Relaxed point defects in MgPt5 (Cmmm)

Each is one defect in a periodic cell, named by the atoms that it adds and removes. Nearby atoms may have rearranged, and its site needn't be the most stable one. Unless it was free, the lattice is the bulk crystal's, which may come from another functional.

One interstitial H atom (HMg6Pt30), relaxed in r2SCAN with the lattice free:
37
Lattice="0.0049 0.0009 7.8076 -5.9013 -5.9666 3.8994 11.8153 -0.0134 -7.8002" pbc="T T T"
Pt 9.84 -0.02 -5.852
Pt 9.841 -1.95 -3.896
Mg 7.877 -0.013 -3.897
Pt 5.829 -3.916 -2.014
Pt 3.918 -2 -1.961
Pt 7.877 -2.023 -1.954
Pt 5.912 -0.014 -1.949
Pt 9.84 -0.027 -1.942
H 7.018 -4.821 -1.143
Pt 3.942 -4.066 0
Pt 1.972 -1.962 -0.016
Pt 5.904 -1.937 0.001
Pt 9.858 -1.942 0.011
Mg 3.956 -0.014 -0.016
Mg 7.874 -0.026 0.002
Pt 1.969 -3.975 1.946
Pt 3.956 -2.043 1.944
Pt 2.035 -0.074 1.903
Pt 5.91 -0.012 1.949
Pt -1.946 -3.963 1.973
Pt 5.911 -3.983 1.957
Pt 0.003 -2.018 1.951
Pt 7.879 -2.013 1.969
Pt -3.933 -4.055 3.895
Pt 0.015 -4.054 3.903
Pt 3.915 -4.059 3.885
Pt 1.967 -1.943 3.903
Pt 5.911 -1.922 3.895
Mg -0.031 -0.047 3.944
Mg 3.943 -0.012 3.907
Pt -1.956 -3.971 5.845
Pt 1.976 -3.978 5.856
Pt -0.002 -2.029 5.86
Pt 1.97 -0.011 5.863
Pt 0.007 -4.057 7.807
Mg 0.004 -0.009 7.804
Pt -3.87 -3.999 7.872

One interstitial B atom (BMg12Pt60), relaxed in r2SCAN with the lattice free:
73
Lattice="-5.9064 5.9811 -7.8146 -5.9064 -5.9811 -7.8146 -23.6257 0 -15.6292" pbc="T T T"
Pt -33.482 -0.105 -29.298
Mg -31.506 -0.032 -27.331
Pt -29.545 -0.016 -25.392
Pt -25.588 -1.927 -23.452
Mg -27.576 0 -23.46
Mg -23.635 -0.012 -23.439
Pt -25.607 1.913 -23.436
B -27.576 -4.004 -21.483
Pt -25.505 -3.98 -21.483
Pt -23.627 -2.006 -21.483
Pt -27.576 -1.9 -21.483
Pt -25.591 0 -21.483
Pt -21.669 -0.014 -21.483
Pt -27.576 1.992 -21.483
Pt -23.63 1.993 -21.483
Pt -25.595 3.928 -21.483
Pt -23.617 -4.071 -19.517
Pt -21.669 -1.951 -19.536
Pt -25.588 -1.927 -19.514
Mg -23.635 -0.012 -19.528
Mg -19.703 -0.012 -19.528
Pt -25.607 1.913 -19.53
Pt -21.669 1.908 -19.53
Pt -23.637 4.034 -19.53
Pt -21.669 -3.989 -17.578
Pt -23.637 -2.037 -17.577
Pt -19.701 -2.037 -17.577
Pt -21.669 -0.04 -17.607
Pt -17.732 -0.016 -17.574
Pt -23.653 1.998 -17.594
Pt -19.686 1.998 -17.594
Pt -21.669 3.968 -17.591
Pt -21.669 1.923 -15.732
Pt -21.669 -1.972 -15.641
Pt -17.73 -1.947 -15.622
Pt -13.795 -1.947 -15.622
Mg -19.693 -0.032 -15.635
Mg -15.763 -0.022 -15.617
Pt -17.711 1.91 -15.635
Pt -13.815 1.91 -15.635
Pt -13.802 -3.988 -13.669
Pt -11.838 -2.053 -13.669
Pt -15.763 -2.044 -13.669
Pt -17.715 -0.03 -13.669
Pt -13.811 -0.03 -13.669
Pt -15.763 2.004 -13.669
Pt -11.927 2.002 -13.669
Pt -13.805 3.975 -13.669
Pt -11.825 -4.068 -11.716
Pt -9.856 -1.972 -11.696
Pt -13.795 -1.947 -11.715
Mg -15.763 -0.022 -11.72
Mg -11.832 -0.032 -11.702
Pt -13.815 1.91 -11.702
Pt -11.844 4.054 -11.7
Pt -9.856 1.923 -11.605
Pt -9.856 -3.989 -9.759
Pt -11.825 -2.037 -9.76
Pt -7.888 -2.037 -9.76
Pt -13.794 -0.016 -9.763
Pt -9.856 -0.04 -9.73
Pt -11.84 1.998 -9.743
Pt -7.873 1.998 -9.743
Pt -9.856 3.968 -9.746
Pt -9.856 -1.951 -7.801
Pt -5.938 -1.927 -7.823
Mg -7.89 -0.012 -7.809
Pt -9.856 1.908 -7.807
Pt -5.919 1.913 -7.807
Mg -5.926 5.949 -7.821
Pt -5.935 0 -5.854
Mg -3.95 0 -3.877
Pt -1.981 -0.016 -1.945

One interstitial O atom (Mg12OPt60), relaxed in r2SCAN with the lattice free:
73
Lattice="5.8838 -5.96 7.7943 5.9054 6.0071 7.8139 -0.0751 -23.9085 15.5934" pbc="T T T"
Pt 1.94 -1.936 3.888
Pt 1.957 -3.953 5.832
Pt 3.931 -2.022 5.86
Pt 3.92 2.053 5.856
Pt 3.898 -7.878 7.789
Pt 3.926 -4.035 7.8
Mg 3.927 0.019 7.78
Pt 1.938 -11.931 9.729
Pt 3.889 -9.94 9.728
Pt 5.827 -8.019 9.72
Pt 5.869 0.024 9.747
Pt 3.905 -5.961 9.753
Pt 5.887 -3.963 9.755
Pt 1.924 -13.861 11.681
Mg 3.872 -11.917 11.692
Pt 5.854 -10.012 11.687
Pt 3.894 -7.889 11.693
Mg 5.858 -5.96 11.706
Pt 5.846 -1.855 11.711
Mg 7.851 0.031 11.691
Pt 7.665 -3.846 11.871
Pt 1.905 -15.927 13.618
Pt 3.867 -13.935 13.63
Pt 5.851 -11.914 13.641
Pt 3.895 -9.921 13.647
Pt 5.871 -7.954 13.63
Pt 9.814 0.053 13.64
Pt 7.82 -5.923 13.652
Pt 5.8 -3.894 13.723
Pt 7.837 -1.899 13.721
Pt 3.891 -19.803 15.553
Pt 3.84 -15.998 15.603
Pt 5.832 -13.841 15.606
Mg 3.895 -11.945 15.577
Mg 7.831 -11.902 15.608
Pt 5.913 -9.97 15.554
Pt 7.855 -7.86 15.574
Mg 5.866 -5.928 15.591
Pt 7.837 -4.002 15.601
Mg 11.748 0.044 15.554
Pt 1.775 -24.095 17.39
Pt 4.027 -21.725 17.411
Pt 5.898 -19.85 17.509
Pt 3.873 -17.906 17.544
Pt 5.845 -15.897 17.533
Pt 7.816 -13.941 17.536
Pt 5.863 -11.908 17.531
Pt 7.84 -9.886 17.545
Pt 9.804 -7.938 17.539
O 2.872 -22.895 18.531
Pt 5.847 -21.953 19.477
Pt 3.876 -19.826 19.486
Mg 5.84 -17.893 19.492
Pt 7.812 -15.97 19.49
Pt 5.869 -13.875 19.49
Mg 7.813 -11.927 19.485
Pt 9.789 -9.977 19.489
Mg 3.969 -24.02 19.615
Pt 5.815 -19.926 21.419
Pt 7.798 -17.905 21.435
Pt 9.769 -11.904 21.433
Pt 5.85 -23.901 21.455
Pt 5.849 -15.895 21.451
Pt 7.82 -13.939 21.453
Pt 7.76 -19.902 23.326
Pt 5.829 -25.834 23.396
Mg 7.785 -23.887 23.401
Pt 5.812 -21.97 23.377
Pt 7.829 -15.999 23.409
Pt 7.788 -25.893 25.334
Pt 9.755 -19.927 25.328
Pt 7.769 -21.875 25.356
Pt 9.753 -21.936 27.291

One interstitial He atom (HeMg12Pt60), relaxed in r2SCAN with the lattice free:
73
Lattice="5.9096 -5.9826 7.7915 -5.9096 -5.9826 7.7915 0 -23.9303 15.5831" pbc="T T T"
Pt -0.021 -2.04 1.947
Pt -0.009 -4.048 3.899
Pt -0.005 -5.972 5.845
Mg -0.008 -11.955 7.794
Pt -3.945 -7.905 7.789
Pt 0.004 -7.905 7.789
Pt 3.939 -7.898 7.796
Mg 1.999 -5.972 7.758
Pt 0.021 -13.932 9.738
Pt -1.971 -11.955 9.738
Pt 1.976 -11.955 9.734
Pt -3.962 -9.977 9.738
Pt 0.021 -9.977 9.738
Pt 3.939 -9.965 9.733
Pt -1.971 -8.138 9.684
Pt 1.989 -8.022 9.739
Pt -0.015 -16.017 11.655
Pt -1.971 -13.878 11.687
Pt 1.977 -13.879 11.691
Mg -3.948 -11.955 11.69
Mg 0.007 -11.955 11.69
Mg 3.939 -11.955 11.691
Pt -1.971 -10.031 11.687
Pt 1.977 -10.03 11.691
Pt 1.968 -15.914 13.621
Pt -3.949 -13.961 13.627
Pt 0.008 -13.961 13.627
Pt 3.939 -13.964 13.637
Pt -1.971 -11.955 13.622
Pt 1.973 -11.955 13.637
Pt 0.06 -17.937 13.655
Pt -1.971 -15.871 13.652
Mg -0.031 -11.955 15.549
Pt -3.941 -19.867 15.576
Pt 0 -19.867 15.576
Pt 3.939 -19.842 15.555
Mg -1.971 -17.937 15.553
Mg 1.976 -17.937 15.585
Pt -3.941 -16.007 15.576
Pt 0 -16.007 15.576
Pt 3.939 -16.032 15.555
Pt -1.971 -23.92 17.532
Pt 1.793 -23.92 17.471
Pt -3.92 -21.87 17.53
Pt -0.021 -21.87 17.53
Pt 3.939 -21.754 17.475
Pt -1.971 -19.926 17.525
Pt 1.947 -19.915 17.529
Pt -0.008 -17.937 17.526
He 3.939 -23.92 18.224
Pt 1.983 -25.84 19.447
Pt 1.983 -22 19.447
Pt -1.971 -25.856 19.475
Mg -3.927 -23.92 19.483
Mg -0.015 -23.92 19.483
Pt -1.971 -21.984 19.475
Pt -0.009 -19.861 19.482
Mg 3.939 -23.92 19.87
Pt -1.971 -27.893 21.428
Pt 1.961 -27.896 21.419
Pt 3.939 -25.986 21.443
Pt -3.942 -25.943 21.413
Pt 0.001 -25.943 21.413
Pt -1.971 -23.92 21.421
Pt 1.908 -23.92 21.446
Pt 0.001 -21.897 21.413
Mg -1.971 -29.902 23.378
Pt -3.945 -27.969 23.372
Pt 0.004 -27.969 23.372
Pt 3.939 -27.977 23.379
Pt 0.175 -29.902 25.262
Pt -0.015 -31.822 27.238
Pt 0.007 -33.878 29.21

One interstitial F atom (FMg12Pt60), relaxed in r2SCAN with the lattice free:
73
Lattice="-5.945 6.0331 -7.7137 -5.945 -6.0332 -7.7137 -23.7801 -0.0001 -15.4274" pbc="T T T"
Pt -33.304 -0.001 -28.931
Mg -31.638 -0.001 -26.952
Pt -29.722 -0.001 -25.073
Pt -29.722 -1.893 -23.168
Pt -25.742 -1.927 -23.172
Mg -27.715 -0.001 -23.178
Pt -29.722 1.892 -23.168
Pt -25.742 1.926 -23.172
Pt -27.73 4.079 -23.095
Pt -25.697 -3.917 -21.217
Pt -23.777 -1.97 -21.217
Pt -27.694 -1.944 -21.217
Pt -25.741 -0.001 -21.217
Pt -21.813 -0.001 -21.217
Pt -27.694 1.943 -21.217
Pt -23.777 1.968 -21.217
Pt -25.697 3.916 -21.217
Pt -23.777 -4.061 -19.28
Pt -25.742 -1.927 -19.262
Pt -21.812 -1.927 -19.262
Mg -19.838 -0.001 -19.256
Pt -25.742 1.926 -19.262
Pt -21.812 1.926 -19.262
Pt -23.777 4.06 -19.28
Mg -23.777 -0.001 -19.245
Pt -21.786 -3.995 -17.368
Pt -19.822 -2.039 -17.353
Pt -17.832 -0.001 -17.361
Pt -19.822 2.038 -17.353
Pt -21.786 3.994 -17.368
Pt -23.777 -2.04 -17.313
Pt -21.8 -0.001 -17.317
Pt -23.777 2.038 -17.313
Mg -19.748 -0.001 -15.482
Mg -15.916 -0.001 -15.482
Pt -17.832 -1.973 -15.44
Pt -13.879 -1.954 -15.381
Mg -23.777 -0.001 -15.447
Pt -21.785 1.953 -15.381
Pt -17.832 1.972 -15.44
Pt -13.879 1.953 -15.381
Pt -13.915 -4.091 -13.503
Pt -11.887 -2.331 -13.503
Pt -15.912 -2.117 -13.503
Pt -17.832 -0.001 -13.503
Pt -14.25 -0.001 -13.503
F -11.887 -0.001 -13.503
Pt -15.912 2.116 -13.503
Pt -11.887 2.33 -13.503
Pt -13.915 4.089 -13.503
Pt -11.887 -4.141 -11.552
Pt -13.879 -1.954 -11.626
Pt -9.895 -1.954 -11.626
Mg -11.887 -0.001 -11.56
Pt -13.879 1.953 -11.626
Pt -9.895 1.953 -11.626
Pt -11.887 4.14 -11.552
Mg -15.916 -0.001 -11.525
Pt -11.887 -2.04 -9.694
Pt -7.932 -2.039 -9.654
Pt -13.864 -0.001 -9.69
Pt -9.91 -0.001 -9.69
Pt -11.887 2.038 -9.694
Pt -7.932 2.038 -9.654
Pt -9.896 -3.995 -9.639
Pt -9.896 3.994 -9.639
Mg -11.887 -0.001 -7.762
Mg -7.948 -0.001 -7.75
Pt -9.922 -1.927 -7.745
Pt -9.922 1.926 -7.745
Pt -5.942 -0.001 -5.79
Mg -3.935 -0.001 -3.829
Pt -1.974 -0.001 -1.89

One interstitial Al atom (AlMg12Pt60), relaxed in r2SCAN with the lattice free:
73
Lattice="-5.9054 6.0107 -7.8562 -5.9054 -6.0107 -7.8562 -23.6217 0 -15.7125" pbc="T T T"
Pt -33.463 -0.119 -29.262
Mg -31.482 0.023 -27.489
Pt -29.54 0.051 -25.563
Al -27.558 -2.645 -23.573
Mg -27.558 0.109 -23.573
Pt -29.522 1.97 -23.573
Pt -25.593 1.97 -23.573
Pt -25.651 -3.97 -21.657
Pt -23.604 -2.014 -21.601
Pt -21.652 0.015 -21.61
Pt -25.575 0.051 -21.583
Pt -27.558 2.039 -21.582
Pt -23.619 2.039 -21.597
Pt -25.592 3.962 -21.593
Pt -27.558 -1.886 -21.37
Pt -23.645 -4.049 -19.688
Pt -21.652 -1.997 -19.72
Mg -23.633 0.023 -19.657
Mg -19.671 0.023 -19.657
Pt -21.652 1.944 -19.655
Pt -23.667 4.094 -19.667
Pt -25.542 -1.917 -19.623
Pt -25.564 1.962 -19.602
Pt -21.652 -0.119 -17.884
Pt -21.652 4.125 -17.921
Pt -21.652 -3.972 -17.708
Pt -23.617 -2.049 -17.697
Pt -19.687 -2.049 -17.697
Pt -17.72 0.01 -17.678
Pt -23.558 2.041 -17.633
Pt -19.746 2.041 -17.633
Mg -17.663 -5.908 -15.717
Pt -17.665 -1.966 -15.717
Pt -13.828 -1.966 -15.717
Pt -21.652 -1.908 -15.717
Mg -19.509 -0.134 -15.717
Mg -11.984 -0.134 -15.717
Mg -15.747 -0.009 -15.717
Pt -21.652 1.159 -15.717
Pt -17.727 1.943 -15.717
Pt -13.767 1.943 -15.717
Pt -19.474 4.2 -15.717
Pt -17.72 0.01 -13.756
Pt -13.773 0.01 -13.756
Pt -15.747 2.026 -13.8
Pt -11.747 2.041 -13.801
Pt -13.78 -3.972 -13.741
Pt -15.747 -2.013 -13.724
Pt -11.806 -2.049 -13.737
Pt -13.794 3.997 -13.745
Pt -13.731 -1.917 -11.811
Mg -11.823 0.023 -11.777
Mg -15.747 0.097 -11.85
Pt -9.841 1.944 -11.779
Pt -13.753 1.962 -11.832
Pt -11.856 4.094 -11.767
Pt -11.835 -4.049 -11.746
Pt -9.841 -1.997 -11.714
Pt -13.764 0.051 -9.851
Pt -9.841 3.997 -9.854
Pt -9.841 -3.984 -9.777
Pt -11.794 -2.014 -9.832
Pt -7.889 -2.014 -9.832
Pt -9.841 0.015 -9.824
Pt -11.808 2.039 -9.837
Pt -7.875 2.039 -9.837
Pt -9.841 -1.905 -7.861
Pt -6.114 -1.811 -7.861
Mg -7.925 0.103 -7.861
Pt -9.841 1.966 -7.861
Pt -5.919 0.051 -5.87
Mg -3.936 0.097 -3.872
Pt -1.963 0.01 -1.965

One interstitial N atom (Mg12NPt60), relaxed in r2SCAN with the lattice free:
73
Lattice="-5.9025 5.9727 -7.8187 -5.9212 -5.9913 -7.8187 -23.6474 -0.0371 -15.6375" pbc="T T T"
Pt -33.514 -0.048 -29.306
Mg -31.485 -0.091 -27.373
Pt -29.55 -0.053 -25.408
Pt -29.554 -1.978 -23.462
Mg -27.577 0.004 -23.503
Pt -25.613 1.91 -23.467
Pt -29.541 1.882 -23.442
Pt -27.414 -1.934 -21.649
Pt -25.597 -4.012 -21.501
Pt -23.641 -2.039 -21.495
Pt -25.57 0.009 -21.52
Pt -21.678 -0.029 -21.502
Pt -27.579 1.975 -21.496
Pt -23.633 1.992 -21.51
Pt -25.607 3.93 -21.506
Pt -25.598 -1.952 -19.551
Mg -19.744 0.009 -19.555
Pt -23.645 -4.095 -19.542
Pt -21.682 -1.96 -19.542
Mg -23.637 -0.027 -19.543
Pt -25.606 1.898 -19.548
Pt -21.677 1.9 -19.543
Pt -23.632 4.009 -19.543
Pt -21.682 -3.993 -17.599
Pt -23.645 -2.061 -17.599
Pt -19.741 -2.027 -17.558
Pt -21.68 -0.029 -17.59
Pt -17.773 0.011 -17.564
Pt -23.648 1.97 -17.588
Pt -19.707 2 -17.583
Pt -21.661 3.939 -17.588
Mg -23.652 -0.085 -15.685
Pt -13.868 1.872 -15.691
Pt -19.617 4.057 -15.691
Pt -21.689 -1.964 -15.624
Pt -17.749 -1.953 -15.643
Pt -13.793 -1.973 -15.648
Mg -19.716 -0.02 -15.62
Mg -15.787 -0.039 -15.65
Pt -21.676 1.896 -15.643
Pt -17.73 1.926 -15.62
Pt -11.992 1.87 -13.831
Pt -13.799 -3.993 -13.687
Pt -15.773 -2.055 -13.691
Pt -11.827 -2.039 -13.677
Pt -13.836 -0.072 -13.701
Pt -17.727 -0.034 -13.684
Pt -15.765 1.976 -13.676
Pt -13.809 3.949 -13.683
N -10.831 2.973 -12.763
Pt -11.843 -4.071 -11.734
Pt -13.8 -1.961 -11.729
Pt -9.836 -1.946 -11.734
Mg -15.769 -0.036 -11.724
Mg -11.826 -0.039 -11.718
Pt -13.808 1.889 -11.733
Pt -9.745 1.845 -11.607
Pt -11.916 4.101 -11.607
Pt -9.882 -3.984 -9.796
Pt -11.798 -2.033 -9.796
Pt -7.875 -2.044 -9.765
Pt -13.778 -0.012 -9.794
Pt -11.815 1.979 -9.751
Pt -9.846 3.967 -9.751
Pt -9.809 -0.055 -9.745
Pt -7.841 1.982 -9.739
Pt -9.853 -1.97 -7.801
Mg -11.795 -0.005 -7.831
Mg -7.866 -0.025 -7.801
Pt -9.833 1.908 -7.824
Pt -5.892 -0.015 -5.85
Mg -3.933 0.013 -3.899
Pt -1.98 -0.014 -1.975

One interstitial C atom (CMg12Pt60), relaxed in r2SCAN with the lattice free:
73
Lattice="-5.9008 5.9871 -7.8118 -5.9008 -5.9871 -7.8118 -23.6033 0 -15.6236" pbc="T T T"
Pt -33.429 -0.075 -29.291
Mg -31.445 -0.037 -27.313
Pt -29.493 -0.006 -25.388
Mg -27.528 0.008 -23.453
Mg -29.511 5.95 -23.457
Pt -25.534 -1.912 -23.449
Pt -29.496 1.924 -23.433
Pt -25.559 1.924 -23.433
C -27.528 -3.998 -21.479
Pt -25.487 -3.979 -21.479
Pt -23.586 -2.009 -21.479
Pt -27.528 -1.908 -21.479
Pt -25.554 0.01 -21.479
Pt -21.627 -0.01 -21.479
Pt -27.528 2.009 -21.479
Pt -23.588 2.003 -21.479
Pt -25.551 3.944 -21.479
Pt -23.577 -4.068 -19.519
Pt -25.534 -1.912 -19.51
Pt -21.627 -1.947 -19.535
Mg -23.59 -0.002 -19.525
Mg -19.664 -0.002 -19.525
Pt -25.559 1.924 -19.525
Pt -21.627 1.916 -19.528
Pt -23.59 4.043 -19.526
Pt -21.627 -3.985 -17.578
Pt -23.592 -2.035 -17.576
Pt -19.662 -2.035 -17.576
Pt -21.627 -0.029 -17.605
Pt -17.691 -0.006 -17.571
Pt -23.602 2.008 -17.585
Pt -19.652 2.008 -17.585
Pt -21.627 3.978 -17.584
Pt -21.627 1.925 -15.704
Pt -21.627 -1.961 -15.637
Pt -17.689 -1.944 -15.621
Pt -13.763 -1.944 -15.621
Mg -19.643 -0.037 -15.645
Mg -15.726 -0.015 -15.616
Pt -17.676 1.919 -15.628
Pt -13.777 1.919 -15.628
Pt -13.765 -3.984 -13.667
Pt -15.726 -2.039 -13.667
Pt -11.802 -2.043 -13.667
Pt -17.68 -0.02 -13.667
Pt -13.772 -0.02 -13.667
Pt -15.726 2.008 -13.667
Pt -11.867 2.008 -13.667
Pt -13.767 3.978 -13.667
Pt -11.794 -4.063 -11.713
Pt -9.825 -1.961 -11.698
Pt -13.763 -1.944 -11.714
Mg -15.726 -0.016 -11.719
Mg -11.809 -0.037 -11.69
Pt -13.777 1.919 -11.707
Pt -11.819 4.075 -11.698
Pt -9.825 1.925 -11.631
Pt -9.825 -3.985 -9.757
Pt -11.79 -2.035 -9.759
Pt -7.86 -2.035 -9.759
Pt -13.761 -0.006 -9.764
Pt -9.825 3.978 -9.751
Pt -9.825 -0.029 -9.73
Pt -11.801 2.008 -9.749
Pt -7.85 2.008 -9.749
Pt -9.825 -1.947 -7.8
Pt -5.918 -1.912 -7.825
Mg -11.788 -0.002 -7.81
Mg -7.862 -0.002 -7.81
Pt -9.825 1.916 -7.806
Pt -5.898 0.01 -5.856
Mg -3.925 0.008 -3.882
Pt -1.96 -0.006 -1.947

One interstitial Ag atom (AgMg12Pt60), relaxed in r2SCAN with the lattice free:
73
Lattice="-5.923 5.9996 -7.8743 -5.923 -5.9996 -7.8743 -23.6921 0 -15.7486" pbc="T T T"
Pt -33.506 0.067 -29.592
Mg -31.493 0.146 -27.58
Pt -29.6 0.047 -25.593
Pt -29.6 -1.952 -23.667
Pt -29.6 1.976 -23.651
Pt -25.728 -1.876 -23.592
Mg -27.626 0.069 -23.627
Pt -25.679 1.987 -23.605
Pt -25.641 -3.933 -21.691
Pt -27.634 -2.014 -21.674
Pt -23.677 -1.965 -21.691
Pt -25.66 0.052 -21.657
Pt -21.695 0.052 -21.657
Pt -25.602 4.022 -21.724
Pt -27.694 2.106 -21.623
Pt -23.677 2.053 -21.628
Pt -23.677 -3.992 -19.706
Pt -25.618 -1.926 -19.706
Pt -21.737 -1.926 -19.706
Mg -19.858 -0.08 -19.706
Mg -23.677 0.027 -19.706
Pt -25.673 1.981 -19.706
Pt -21.682 1.981 -19.706
Pt -23.677 4.128 -19.706
Pt -21.695 0.052 -17.754
Pt -23.677 2.053 -17.783
Pt -19.661 2.106 -17.788
Pt -21.714 -3.933 -17.72
Pt -23.677 -1.965 -17.72
Pt -19.721 -2.014 -17.737
Pt -21.753 4.022 -17.687
Pt -17.754 -0.069 -17.595
Pt -21.627 -1.876 -15.82
Pt -13.882 -1.876 -15.82
Mg -23.677 0.14 -15.849
Mg -19.729 0.069 -15.784
Mg -15.78 0.069 -15.784
Pt -21.676 1.987 -15.806
Pt -17.754 1.976 -15.76
Mg -17.754 -5.86 -15.688
Pt -17.754 -1.952 -15.744
Pt -11.831 -1.848 -14.159
Pt -15.83 -1.978 -13.85
Pt -17.754 0.047 -13.819
Pt -13.849 0.067 -13.844
Pt -15.791 2.067 -13.817
Pt -11.831 2.062 -13.839
Pt -13.798 3.986 -13.8
Pt -13.738 -3.894 -13.749
Pt -11.831 -4.684 -11.831
Mg -11.831 -2.401 -11.831
Pt -14.148 -1.776 -11.831
Pt -9.515 -1.776 -11.831
Mg -15.862 0.146 -11.831
Ag -11.831 0.107 -11.831
Pt -13.841 2.004 -11.831
Pt -9.822 2.004 -11.831
Pt -11.831 4.083 -11.831
Pt -9.925 -3.894 -9.914
Pt -9.865 3.986 -9.863
Pt -7.833 -1.978 -9.813
Pt -13.849 0.067 -9.819
Pt -9.813 0.067 -9.819
Pt -11.831 2.062 -9.823
Pt -7.872 2.067 -9.846
Pt -11.831 -1.848 -9.504
Pt -7.91 -4.013 -7.932
Mg -7.883 0.069 -7.878
Pt -9.83 1.987 -7.857
Pt -9.781 -1.876 -7.843
Pt -5.908 -0.069 -6.068
Mg -3.805 -0.08 -3.957
Pt -1.968 0.052 -2.006
